Relaxed structures from a DFT study of N on O's site in amorphous In-Ga-Zn oxide (In:Ga:Zn = 1:4:1)

They can include metastable forms and reference structures, such as a clean host or a free molecule. Learned potentials proposed many of the starting structures, and made any amorphous part.

A periodic cell (Ga48In12NO101Zn12, charge +1), relaxed in r2SCAN:
174
Lattice="12.9088 0 0 0 12.9088 0 0 0 12.9088" pbc="T T T"
In 1.385 0.015 0.108
O 8.225 1.449 0.212
O 10.663 9.383 0.414
Ga 7.353 4.099 0.579
O 6.751 5.917 0.609
O 5.018 10.823 0.589
Zn 11.221 0.139 1.023
O 0.126 3.49 1.02
Ga 0.716 5.339 1.125
Ga 6.347 9.549 1.093
Ga 4.623 12.555 1.115
O 10.366 2.024 1.214
O 12.796 11.537 1.161
O 4.103 6.718 1.344
Ga 8.739 6.676 1.26
O 7.775 10.764 1.26
O 2.816 12.329 1.429
O 4.006 3.043 1.516
O 8.877 4.841 1.637
In 11.807 7.958 1.571
O 2.395 9.607 1.863
O 7.062 2.882 1.971
O 7.531 7.915 1.999
Ga 8.625 1.768 2.1
Ga 5.849 6.968 2.076
Ga 11.682 2.907 2.167
O 0.407 6.744 2.296
O 10.107 7.176 2.435
Ga 0.87 10.549 2.432
O 5.305 8.838 2.529
O 1.768 4.736 2.743
O 9.209 0.031 2.824
O 4.892 0.42 2.767
Ga 2.652 3.151 2.752
Zn 3.457 5.816 3.003
Ga 8.354 11.234 3.006
In 5.44 2.488 3.123
O 12.738 9.188 3.111
O 1.896 1.583 3.247
O 11.359 4.359 3.197
Ga 3.563 9.078 3.159
O 11.959 1.383 3.298
Ga 9.498 4.518 3.356
Zn 2.943 12.825 3.457
O 5.432 6.042 3.589
O 9.127 2.693 3.703
O 2.791 7.497 3.825
O 9.414 10.036 3.834
O 1.489 11.514 3.846
Ga 0.856 7.833 3.915
In 8.928 7.974 3.975
O 6.839 11.19 4.021
Ga 10.62 0.302 4.112
O 3.967 3.701 4.052
Zn 0.124 4.923 4.127
O 11.494 11.643 4.426
Zn 5.728 12.626 4.436
Ga 0.524 1.647 4.468
O 8.732 5.767 4.477
Zn 6.011 9.514 4.525
O 4.109 10.178 4.527
O 6.389 1.534 4.787
O 12.857 6.61 4.988
O 7.134 8.038 5.056
O 0.568 3.326 5.183
Ga 5.978 6.591 5.28
Ga 0.321 11.475 5.278
Ga 10.6 10.228 5.405
O 3.972 12.805 5.387
O 10.368 8.366 5.521
O 1.533 8.776 5.514
In 8.23 1.949 5.58
O 9.902 0.742 5.719
O 0.52 0.384 5.753
Ga 3.929 4.39 5.817
Ga 2.912 7.541 5.895
O 4.737 7.776 6.023
Ga 3.473 11.104 6.016
Ga 11.59 7.203 6.147
O 5.622 4.995 6.215
O 2.625 5.692 6.153
Ga 8.865 5.429 6.282
O 12.348 10.233 6.373
O 8.228 3.727 6.528
Zn 4.429 1.367 6.624
O 3.182 2.956 6.659
O 10.604 5.733 6.656
Ga 1.398 3.386 6.846
O 9.566 11.007 6.795
O 1.766 11.268 6.781
Ga 0.944 9.439 7.272
O 4.558 10.386 7.336
Ga 10.169 12.693 7.423
O 7.63 6.086 7.502
Ga 0.84 0.066 7.637
O 5.849 2.441 7.551
Ga 6.71 4.137 7.655
O 2.35 8.061 7.738
Zn 5.348 8.562 7.683
O 0.34 4.556 7.837
O 12.421 7.667 7.786
O 1.02 1.955 7.966
O 8.733 0.918 8.062
Zn 11.303 4.819 8.149
In 1.392 6.288 8.206
N 11.931 12.706 8.188
O 4.483 0.301 8.416
O 10.919 2.994 8.423
In 8.623 10.116 8.456
Ga 5.046 11.503 8.736
O 9.477 8.168 8.783
O 6.971 8.771 8.838
O 6.91 11.486 8.766
Ga 7.902 7.142 8.966
Ga 9.317 2.378 9.055
Ga 12.54 2.482 9.058
Ga 5.25 1.843 9.194
O 8.148 3.742 9.158
O 4.645 7.472 9.17
Ga 11.172 7.552 9.178
O 1.303 9.798 9.204
O 5.75 4.502 9.282
O 2.773 5.112 9.303
O 11.945 0.72 9.386
O 1.66 12.779 9.357
O 9.479 11.754 9.483
Ga 4.44 5.714 9.635
Ga 7.886 12.813 9.618
O 10.82 5.825 9.723
In 3.129 8.81 9.694
Zn 2.233 1.541 10.136
O 4.611 10.331 10.144
O 6.757 1.365 10.181
Ga 1.064 11.286 10.217
O 3.919 2.415 10.328
O 0.823 6.726 10.272
O 0.631 3.141 10.488
O 7.396 6.255 10.548
Ga 7.157 4.26 10.603
O 9.522 1.425 10.684
Zn 6.393 9.637 10.661
Zn 1.518 4.908 10.763
O 11.391 8.344 10.828
In 10.864 12.618 10.798
O 12.326 11.161 11.064
O 8.485 9.712 11.364
O 4.683 5.956 11.509
O 7.416 12.202 11.496
Ga 0.037 7.574 11.649
In 10.533 5.313 11.717
O 2.971 8.278 11.785
O 2.07 11.369 11.78
O 11.224 3.358 11.851
Ga 6.296 6.806 11.93
Ga 9.839 8.597 11.851
Ga 6.813 0.995 12.02
O 8.657 4.075 11.988
O 6.193 3.448 12.075
Ga 0.07 2.631 12.224
O 2.023 1.869 12.263
Ga 9.639 2.432 12.254
In 4.113 2.668 12.396
O 9.359 6.928 12.447
O 6.127 8.58 12.37
O 12.415 0.868 12.502
Ga 8.55 11.199 12.515
O 2.002 5.371 12.646
Ga 3.353 6.643 12.605
O 5.141 0.827 12.735
Ga 12.117 10.376 12.702
O 10.209 11.962 12.697
O 12.203 6.226 12.806
O 0.346 8.891 12.893
In 3.169 10.027 12.871

A periodic cell (Ga48In12NO101Zn12, charge +1), relaxed in HSE06:
174
Lattice="12.9088 0 0 0 12.9088 0 0 0 12.9088" pbc="T T T"
In 1.404 0.017 0.098
O 8.23 1.441 0.209
O 10.698 9.374 0.416
Ga 7.354 4.105 0.571
O 6.739 5.916 0.61
O 5.011 10.819 0.59
Zn 11.236 0.125 0.992
O 0.129 3.49 1.025
Ga 0.712 5.336 1.126
Ga 6.346 9.545 1.092
O 12.817 11.524 1.141
Ga 4.625 12.548 1.123
O 10.376 2.006 1.212
Ga 8.729 6.688 1.264
O 4.1 6.756 1.315
O 7.772 10.76 1.274
O 2.817 12.358 1.426
O 4.017 3.025 1.512
O 8.865 4.861 1.64
In 11.807 7.944 1.583
O 2.413 9.639 1.844
O 7.077 2.882 1.959
O 7.511 7.916 1.986
Ga 8.633 1.764 2.088
Ga 5.838 6.972 2.067
Ga 11.683 2.898 2.165
O 0.379 6.713 2.319
O 10.09 7.202 2.437
Ga 0.881 10.551 2.42
O 5.301 8.847 2.529
O 1.799 4.734 2.728
O 9.197 0.035 2.842
O 4.891 0.408 2.772
Ga 2.682 3.152 2.765
Zn 3.424 5.871 2.964
Ga 8.35 11.234 3.02
In 5.457 2.466 3.098
O 12.758 9.182 3.088
O 11.365 4.36 3.177
Ga 3.56 9.099 3.152
O 11.954 1.395 3.315
O 1.892 1.603 3.262
Ga 9.513 4.54 3.34
Zn 2.934 12.843 3.455
O 5.391 6.049 3.571
O 9.15 2.713 3.672
O 2.769 7.531 3.806
O 9.406 10.033 3.848
O 1.482 11.516 3.838
Ga 0.846 7.843 3.931
In 8.934 7.974 3.993
O 6.845 11.193 4.041
Ga 10.619 0.306 4.11
O 3.999 3.634 4.065
Zn 0.118 4.941 4.12
O 11.484 11.65 4.44
Ga 0.521 1.665 4.476
O 8.762 5.763 4.489
Zn 6.01 9.514 4.506
O 4.103 10.186 4.524
Zn 5.736 12.639 4.451
O 6.446 1.533 4.729
O 12.839 6.626 4.994
O 7.124 8.015 5.028
O 0.555 3.341 5.183
Ga 5.95 6.586 5.258
Ga 0.321 11.481 5.27
Ga 10.603 10.225 5.408
O 3.981 12.812 5.403
In 8.253 1.995 5.508
O 10.369 8.367 5.527
O 1.537 8.771 5.522
O 0.52 0.386 5.745
O 9.887 0.76 5.709
Ga 3.93 4.38 5.799
Ga 2.91 7.537 5.898
O 4.731 7.78 6.011
Ga 3.476 11.111 6.012
O 2.642 5.694 6.111
O 5.622 4.994 6.201
Ga 11.58 7.198 6.169
Ga 8.864 5.419 6.293
O 12.359 10.23 6.358
O 8.217 3.719 6.53
Zn 4.363 1.372 6.668
O 3.151 2.975 6.664
O 10.593 5.736 6.687
Ga 1.373 3.413 6.85
O 9.571 11.008 6.795
O 1.767 11.276 6.768
Ga 0.96 9.458 7.262
O 4.554 10.388 7.331
Ga 10.165 12.703 7.391
O 7.638 6.072 7.516
Ga 0.816 0.081 7.628
O 5.815 2.446 7.566
Ga 6.695 4.128 7.653
O 2.339 8.058 7.74
Zn 5.353 8.563 7.672
O 0.345 4.603 7.825
O 12.402 7.67 7.802
O 0.971 1.972 7.946
O 8.762 0.882 8.107
Zn 11.314 4.82 8.175
In 1.377 6.315 8.235
N 11.911 12.723 8.172
O 4.485 0.289 8.436
In 8.628 10.104 8.435
O 10.914 3.004 8.481
Ga 5.063 11.495 8.724
O 6.921 11.473 8.745
O 9.472 8.169 8.785
O 6.98 8.768 8.831
Ga 7.902 7.138 8.969
Ga 9.313 2.359 9.082
Ga 12.52 2.44 9.085
Ga 5.269 1.816 9.209
O 8.12 3.7 9.168
O 4.63 7.485 9.152
Ga 11.16 7.55 9.19
O 1.338 9.825 9.188
O 5.754 4.537 9.274
O 2.768 5.143 9.312
O 11.907 0.685 9.37
O 1.629 12.808 9.352
O 9.466 11.689 9.521
Ga 4.438 5.732 9.628
Ga 7.898 12.777 9.618
O 10.803 5.83 9.746
In 3.147 8.836 9.681
O 4.626 10.334 10.131
O 6.767 1.323 10.191
Zn 2.244 1.546 10.166
Ga 1.079 11.3 10.212
O 3.947 2.396 10.346
O 0.782 6.703 10.276
O 0.623 3.12 10.495
Ga 7.149 4.273 10.599
O 7.397 6.261 10.557
O 9.546 1.407 10.704
Zn 6.403 9.631 10.663
Zn 1.511 4.901 10.76
O 11.388 8.345 10.835
In 10.849 12.572 10.785
O 12.347 11.16 11.069
O 8.483 9.682 11.412
O 4.677 5.985 11.496
O 7.426 12.164 11.501
In 10.524 5.304 11.727
Ga 0.016 7.548 11.658
O 2.978 8.301 11.76
O 2.086 11.379 11.774
O 11.227 3.362 11.876
Ga 6.292 6.806 11.937
Ga 9.85 8.586 11.871
Ga 6.836 0.945 12.023
O 8.663 4.067 11.994
O 6.189 3.481 12.069
Ga 0.07 2.63 12.236
O 2.045 1.867 12.262
Ga 9.645 2.426 12.256
In 4.146 2.644 12.403
O 6.12 8.578 12.372
O 12.447 0.868 12.517
O 9.369 6.921 12.461
Ga 8.559 11.175 12.531
O 1.981 5.412 12.64
Ga 3.344 6.667 12.582
Ga 12.155 10.349 12.694
O 10.209 11.952 12.688
O 5.174 0.818 12.756
O 12.184 6.219 12.819
O 0.359 8.859 12.891
In 3.179 10.03 12.855

A periodic cell (Ga48In12NO101Zn12, net moment 1 μB), relaxed in r2SCAN:
174
Lattice="12.9088 0 0 0 12.9088 0 0 0 12.9088" pbc="T T T"
In 2.808 10.117 0.007
O 8.136 1.394 0.219
In 1.278 0.144 0.273
O 10.779 9.347 0.345
O 4.834 10.846 0.485
Ga 7.319 4.088 0.586
O 6.807 5.92 0.63
O 12.512 1.282 0.709
Ga 6.224 9.709 0.896
O 0.173 3.706 0.957
Zn 10.941 0.144 1.062
Ga 0.841 5.421 1.114
O 7.815 10.7 1.104
Ga 4.527 12.568 1.073
O 12.798 11.506 1.158
O 10.196 2.112 1.261
Ga 8.891 6.576 1.301
O 3.89 2.984 1.528
O 4.225 6.723 1.454
In 11.879 7.99 1.53
O 2.746 12.346 1.486
O 8.893 4.75 1.655
Ga 11.833 2.703 1.998
O 6.991 2.875 1.972
O 2.355 9.628 1.964
Ga 8.556 1.763 2.116
O 0.642 6.941 2.113
Ga 6.003 6.976 2.142
O 7.725 7.74 2.154
O 10.286 7.088 2.431
O 5.435 8.867 2.396
Ga 0.797 10.571 2.515
O 4.898 0.408 2.71
O 9.321 12.836 2.677
Ga 2.575 3.169 2.799
O 1.745 4.78 2.833
Ga 8.412 11.129 2.881
In 5.367 2.469 3.109
O 11.405 4.12 3.144
Zn 3.554 5.762 3.067
Ga 3.664 8.994 3.061
O 12.699 9.174 3.138
Ga 9.573 4.354 3.342
O 1.847 1.605 3.355
O 11.89 1.352 3.466
Zn 2.903 12.834 3.489
O 5.519 6.037 3.637
O 8.987 2.594 3.771
O 2.87 7.472 3.824
Ga 0.866 7.763 3.849
O 9.44 9.986 3.827
O 6.883 11.188 3.884
O 1.376 11.61 3.885
In 9.014 7.894 3.962
Ga 10.571 0.222 4.138
O 3.944 3.733 4.062
Zn 0.061 4.741 4.152
Zn 5.723 12.57 4.348
O 4.204 10.082 4.439
O 8.869 5.677 4.452
Zn 6.134 9.506 4.486
Ga 0.458 1.586 4.572
O 11.488 11.619 4.597
O 6.222 1.512 4.843
O 12.747 6.501 4.79
O 7.183 8.005 5.067
O 0.491 3.242 5.332
Ga 6.016 6.57 5.342
O 3.963 12.741 5.302
Ga 0.36 11.449 5.433
O 10.428 8.313 5.524
O 1.397 8.555 5.503
Ga 10.592 10.178 5.499
In 8.077 1.9 5.643
O 9.655 0.563 5.675
Ga 2.92 7.503 5.837
Ga 3.901 4.343 5.867
Ga 3.542 11.009 5.913
O 0.554 0.375 5.953
Ga 11.649 7.111 6.099
O 4.736 7.704 6.068
O 5.599 4.951 6.241
O 2.618 5.666 6.173
Ga 8.894 5.376 6.255
O 12.33 10.242 6.538
Zn 4.445 1.315 6.556
O 8.239 3.69 6.553
O 1.871 10.987 6.625
O 3.125 2.893 6.679
O 10.611 5.701 6.718
O 9.479 10.856 6.887
Ga 1.36 3.365 6.965
O 4.773 10.426 7.152
Ga 0.972 9.384 7.259
O 7.617 6.065 7.437
Ga 9.882 12.609 7.395
O 5.826 2.446 7.548
Ga 6.706 4.133 7.664
O 12.466 7.594 7.746
O 2.418 8.084 7.707
Zn 5.273 8.592 7.677
Ga 0.475 0.357 7.807
O 0.346 4.652 7.803
O 8.576 0.982 8.018
Zn 11.329 4.692 8.135
In 1.46 6.298 8.156
N 11.566 0.046 8.259
O 0.906 2.111 8.283
O 4.451 0.293 8.36
O 10.997 2.866 8.597
In 8.577 10.068 8.706
Ga 5.015 11.486 8.651
O 9.468 8.095 8.758
O 6.935 8.707 8.838
O 6.864 11.49 8.775
Ga 7.899 7.094 8.922
Ga 9.274 2.382 9.042
Ga 11.168 7.493 9.091
Ga 5.193 1.828 9.167
O 8.138 3.767 9.15
O 1.204 9.777 9.211
O 1.581 12.692 9.169
O 5.752 4.519 9.294
O 2.865 5.18 9.28
O 4.669 7.592 9.315
O 9.412 11.841 9.431
Ga 12.563 2.69 9.548
Ga 7.795 12.833 9.633
Ga 4.515 5.788 9.683
O 10.944 5.774 9.71
In 2.894 8.666 9.784
O 4.354 10.321 9.959
Zn 2.257 1.284 10.182
O 6.687 1.389 10.201
Ga 1.083 11.283 10.207
O 3.845 2.348 10.296
O 1.246 7.084 10.27
O 7.438 6.233 10.522
Zn 5.833 9.217 10.472
In 11.008 12.813 10.456
Ga 7.141 4.227 10.624
O 9.476 1.431 10.659
O 11.465 8.327 10.714
O 12.557 1.327 10.813
O 0.405 3.847 10.755
Zn 1.73 5.16 10.844
O 12.309 11.267 10.955
O 8.741 9.716 11.182
O 4.774 6.017 11.547
O 7.407 12.196 11.477
Ga 0.148 7.757 11.558
In 10.714 5.317 11.72
Ga 9.946 8.532 11.799
O 2.049 11.643 11.755
O 3.213 8.379 11.908
Ga 6.738 0.946 12.029
O 11.113 3.348 11.997
O 8.559 4.049 11.987
Ga 6.433 6.787 11.958
O 6.092 3.475 12.096
O 1.963 1.876 12.159
Ga 0.043 2.673 12.234
Ga 9.535 2.425 12.276
O 6.274 8.593 12.279
Ga 8.645 11.175 12.337
In 4.041 2.692 12.371
O 9.455 6.876 12.452
O 10.321 11.974 12.525
O 0.539 9.186 12.646
Ga 12.067 10.537 12.623
O 5.044 0.827 12.688
O 2.187 5.471 12.714
O 12.345 6.409 12.702
Ga 3.515 6.741 12.71

A periodic cell (Ga48In12NO101Zn12, net moment 1 μB), relaxed in HSE06:
174
Lattice="12.9088 0 0 0 12.9088 0 0 0 12.9088" pbc="T T T"
O 8.142 1.407 0.215
In 1.284 0.144 0.261
O 10.827 9.328 0.349
O 4.822 10.849 0.487
Ga 7.318 4.086 0.577
O 6.812 5.921 0.631
O 12.533 1.284 0.716
Ga 6.214 9.715 0.888
Zn 10.957 0.148 1.04
O 0.174 3.709 0.951
Ga 0.846 5.418 1.108
O 7.809 10.694 1.116
O 12.821 11.503 1.141
Ga 4.518 12.565 1.084
O 10.211 2.096 1.247
Ga 8.88 6.571 1.305
O 4.229 6.739 1.432
O 3.895 2.969 1.524
O 2.739 12.374 1.485
In 11.866 7.97 1.556
O 8.896 4.752 1.65
O 2.374 9.652 1.944
Ga 11.837 2.701 1.991
O 7.002 2.876 1.965
Ga 8.569 1.77 2.102
O 0.61 6.912 2.133
Ga 5.996 6.979 2.14
O 7.719 7.722 2.169
O 10.267 7.092 2.441
O 5.433 8.872 2.39
Ga 0.815 10.576 2.499
O 4.882 0.403 2.72
O 9.306 12.842 2.695
Ga 2.599 3.165 2.811
O 1.771 4.773 2.821
Ga 8.403 11.131 2.892
Zn 3.535 5.793 3.04
In 5.381 2.455 3.09
O 11.417 4.124 3.127
Ga 3.664 9.009 3.054
O 12.723 9.173 3.115
Ga 9.593 4.377 3.327
O 1.844 1.621 3.38
O 11.886 1.355 3.469
Zn 2.894 12.849 3.493
O 5.488 6.046 3.628
O 9.02 2.615 3.74
O 2.855 7.496 3.81
O 9.426 9.981 3.834
Ga 0.859 7.766 3.856
O 6.884 11.194 3.898
O 1.369 11.61 3.878
In 9.003 7.892 3.971
Ga 10.568 0.224 4.138
O 3.968 3.693 4.067
Zn 0.063 4.753 4.146
O 4.201 10.086 4.436
Zn 5.731 12.589 4.36
O 8.882 5.669 4.461
Zn 6.135 9.509 4.48
Ga 0.446 1.594 4.578
O 11.475 11.621 4.603
O 6.289 1.518 4.782
O 12.737 6.51 4.797
O 7.169 7.988 5.058
O 0.471 3.248 5.333
Ga 5.992 6.567 5.329
O 3.972 12.748 5.321
Ga 0.357 11.45 5.424
O 10.425 8.313 5.517
O 1.397 8.544 5.508
Ga 10.588 10.176 5.498
In 8.112 1.939 5.568
O 9.662 0.59 5.679
Ga 2.915 7.496 5.832
Ga 3.902 4.333 5.856
Ga 3.549 11.012 5.909
O 0.534 0.374 5.954
Ga 11.635 7.106 6.107
O 4.726 7.703 6.063
O 5.596 4.951 6.236
O 2.628 5.664 6.154
Ga 8.887 5.364 6.262
O 12.336 10.238 6.522
Zn 4.365 1.306 6.615
O 8.222 3.68 6.553
O 1.874 10.983 6.603
O 3.093 2.904 6.675
O 10.6 5.697 6.726
O 9.48 10.861 6.886
Ga 1.335 3.38 6.963
O 4.775 10.429 7.149
Ga 0.978 9.391 7.246
Ga 9.871 12.614 7.385
O 7.629 6.05 7.452
O 5.778 2.448 7.563
Ga 6.689 4.118 7.666
O 12.45 7.594 7.748
O 2.408 8.08 7.705
Zn 5.27 8.592 7.671
Ga 0.453 0.373 7.806
O 0.349 4.682 7.793
O 8.585 0.951 8.059
Zn 11.335 4.707 8.151
In 1.461 6.309 8.162
N 11.549 0.04 8.266
O 0.861 2.126 8.269
O 4.447 0.277 8.391
O 10.977 2.888 8.625
In 8.576 10.06 8.689
Ga 5.024 11.472 8.651
O 9.466 8.101 8.764
O 6.941 8.7 8.833
O 6.87 11.473 8.782
Ga 7.902 7.09 8.924
Ga 9.266 2.366 9.058
Ga 11.167 7.505 9.098
Ga 5.208 1.804 9.188
O 8.106 3.728 9.154
O 1.224 9.796 9.195
O 1.556 12.713 9.167
O 5.757 4.551 9.29
O 2.862 5.201 9.287
O 4.658 7.602 9.308
O 9.414 11.799 9.458
Ga 12.537 2.67 9.564
Ga 7.808 12.805 9.642
Ga 4.512 5.801 9.681
O 10.947 5.79 9.726
In 2.89 8.672 9.774
O 4.353 10.314 9.949
Zn 2.267 1.281 10.197
O 6.692 1.351 10.215
Ga 1.085 11.291 10.199
O 3.867 2.329 10.317
O 1.238 7.092 10.262
O 7.445 6.24 10.53
Zn 5.825 9.2 10.463
In 11 12.79 10.458
Ga 7.135 4.239 10.623
O 9.494 1.423 10.672
O 11.469 8.331 10.72
O 12.53 1.319 10.828
O 0.415 3.821 10.75
Zn 1.71 5.165 10.839
O 12.318 11.268 10.955
O 8.744 9.688 11.225
O 4.778 6.039 11.539
O 7.428 12.174 11.491
Ga 0.151 7.76 11.559
In 10.73 5.328 11.726
O 2.053 11.646 11.748
Ga 9.965 8.522 11.818
O 3.217 8.389 11.888
Ga 6.759 0.91 12.037
O 11.114 3.368 12.006
O 8.552 4.045 11.984
Ga 6.436 6.787 11.964
O 6.081 3.503 12.092
O 1.969 1.867 12.157
Ga 0.045 2.67 12.237
Ga 9.54 2.436 12.268
O 6.262 8.59 12.282
In 4.067 2.666 12.378
Ga 8.659 11.152 12.352
O 9.477 6.869 12.47
O 10.329 11.954 12.533
O 0.578 9.196 12.612
Ga 12.1 10.523 12.617
O 5.075 0.821 12.714
O 2.177 5.505 12.706
O 12.349 6.419 12.701
Ga 3.517 6.756 12.693
In 2.807 10.115 12.892

A periodic cell (Ga48In12NO101Zn12, charge -1), relaxed in r2SCAN:
174
Lattice="12.9088 0 0 0 12.9088 0 0 0 12.9088" pbc="T T T"
In 2.755 10.095 0.018
In 1.247 0.158 0.223
O 8.113 1.155 0.162
O 10.797 9.299 0.358
O 6.811 6.008 0.541
Ga 7.221 4.129 0.562
O 4.764 10.842 0.575
O 12.487 1.3 0.722
O 0.071 3.757 0.926
Zn 10.909 0.16 0.992
Ga 6.198 9.741 0.951
Ga 0.882 5.413 1.113
Ga 4.448 12.572 1.107
O 10.126 2.081 1.235
O 7.8 10.693 1.189
O 12.787 11.521 1.172
Ga 8.9 6.548 1.256
O 4.231 6.713 1.434
O 3.857 2.924 1.545
In 11.901 7.958 1.536
O 2.672 12.419 1.524
O 8.771 4.748 1.681
O 6.929 2.785 1.847
Ga 11.766 2.717 1.981
O 2.347 9.652 1.996
Ga 8.488 1.703 2.061
O 0.693 6.949 2.101
Ga 6.028 6.979 2.1
O 7.763 7.727 2.144
O 10.303 7.031 2.414
O 5.449 8.849 2.434
Ga 0.778 10.591 2.536
O 4.895 0.384 2.733
O 9.278 12.829 2.692
Ga 2.57 3.163 2.832
O 1.724 4.761 2.827
Ga 8.395 11.118 2.937
In 5.357 2.449 3.09
Zn 3.586 5.753 3.055
Ga 3.671 8.998 3.064
O 12.699 9.165 3.135
O 11.332 4.114 3.152
Ga 9.494 4.344 3.336
O 1.841 1.622 3.426
O 11.879 1.389 3.457
Zn 2.868 12.847 3.524
O 5.572 6.02 3.598
O 8.877 2.592 3.715
O 2.911 7.455 3.811
Ga 0.905 7.768 3.839
O 9.477 9.971 3.811
In 9.035 7.869 3.937
O 1.361 11.612 3.916
O 3.963 3.768 4.05
O 6.904 11.174 3.999
Ga 10.565 0.24 4.087
Zn 12.907 4.739 4.159
O 4.199 10.108 4.429
Zn 5.699 12.547 4.37
O 8.834 5.662 4.475
Ga 0.423 1.606 4.604
Zn 6.113 9.478 4.551
O 11.486 11.662 4.606
O 12.765 6.518 4.771
O 6.178 1.521 4.855
O 7.229 7.996 5.074
Ga 6.054 6.56 5.306
O 3.944 12.741 5.314
O 0.47 3.265 5.356
O 10.421 8.309 5.522
O 1.454 8.574 5.466
Ga 10.619 10.173 5.453
Ga 0.359 11.479 5.473
O 9.682 0.665 5.62
In 8.046 1.93 5.608
Ga 2.975 7.533 5.837
Ga 3.939 4.361 5.866
Ga 3.516 11.005 5.909
O 0.543 0.402 5.985
O 4.801 7.752 6.01
Ga 11.679 7.139 6.089
O 5.654 4.944 6.229
O 2.694 5.701 6.189
Ga 8.921 5.381 6.283
Zn 4.445 1.334 6.549
O 12.345 10.182 6.468
O 8.289 3.677 6.588
O 3.139 2.912 6.662
O 10.651 5.713 6.678
O 1.863 10.989 6.65
O 9.505 10.947 6.806
Ga 1.373 3.385 6.985
O 4.755 10.401 7.136
Ga 0.987 9.371 7.256
Ga 10.059 12.703 7.26
O 7.669 6.05 7.494
O 5.868 2.423 7.571
Ga 6.741 4.127 7.697
O 0.384 4.733 7.738
O 12.502 7.647 7.73
O 2.435 8.121 7.682
Zn 5.36 8.582 7.687
Ga 0.367 0.391 7.86
O 8.623 0.927 8.002
Zn 11.396 4.774 8.131
In 1.538 6.326 8.182
N 11.546 0.051 8.29
O 4.459 0.286 8.317
O 0.923 2.163 8.335
In 8.619 10.087 8.514
O 10.955 3.008 8.647
Ga 5.008 11.482 8.602
O 9.508 8.137 8.722
O 6.863 11.472 8.747
O 6.979 8.766 8.846
Ga 7.913 7.15 8.944
Ga 9.29 2.368 9.024
O 4.618 7.474 9.111
Ga 11.212 7.569 9.082
Ga 5.23 1.773 9.178
O 8.068 3.677 9.19
O 1.571 12.721 9.168
O 5.742 4.514 9.29
O 2.83 5.072 9.304
O 1.309 9.771 9.261
Ga 7.861 12.83 9.5
Ga 12.497 2.653 9.554
Ga 4.473 5.748 9.648
O 10.969 5.854 9.687
O 9.311 11.68 9.671
In 3.081 8.722 9.774
O 4.519 10.346 9.993
Zn 2.253 1.321 10.132
O 6.671 1.182 10.248
Ga 1.113 11.3 10.209
O 3.883 2.297 10.293
O 1.282 7.059 10.259
In 11.024 12.743 10.329
O 7.451 6.268 10.527
O 9.446 1.36 10.619
Ga 7.093 4.264 10.647
O 11.515 8.38 10.716
Zn 6.324 9.961 10.699
O 12.524 1.329 10.841
O 0.231 3.927 10.766
Zn 1.681 5.129 10.853
O 12.364 11.304 11.015
O 8.659 9.547 11.329
O 4.763 6.123 11.479
Ga 0.236 7.825 11.527
O 7.154 11.778 11.572
In 10.956 5.287 11.668
Ga 9.988 8.447 11.815
O 2.101 11.666 11.758
Ga 6.393 6.936 11.878
O 3.137 8.364 11.909
Ga 6.687 0.618 12.037
O 11.014 3.301 12.009
O 8.434 3.943 12.009
O 1.927 1.926 12.128
O 5.944 3.616 12.098
Ga 9.428 2.361 12.228
Ga 12.885 2.671 12.229
O 6.215 8.71 12.302
In 4.032 2.684 12.369
O 9.594 6.761 12.444
Ga 8.659 11.069 12.388
O 10.306 11.892 12.546
Ga 12.04 10.545 12.648
O 5.005 0.79 12.7
O 2.232 5.397 12.714
O 12.461 6.448 12.675
Ga 3.51 6.728 12.69
O 0.558 9.228 12.665
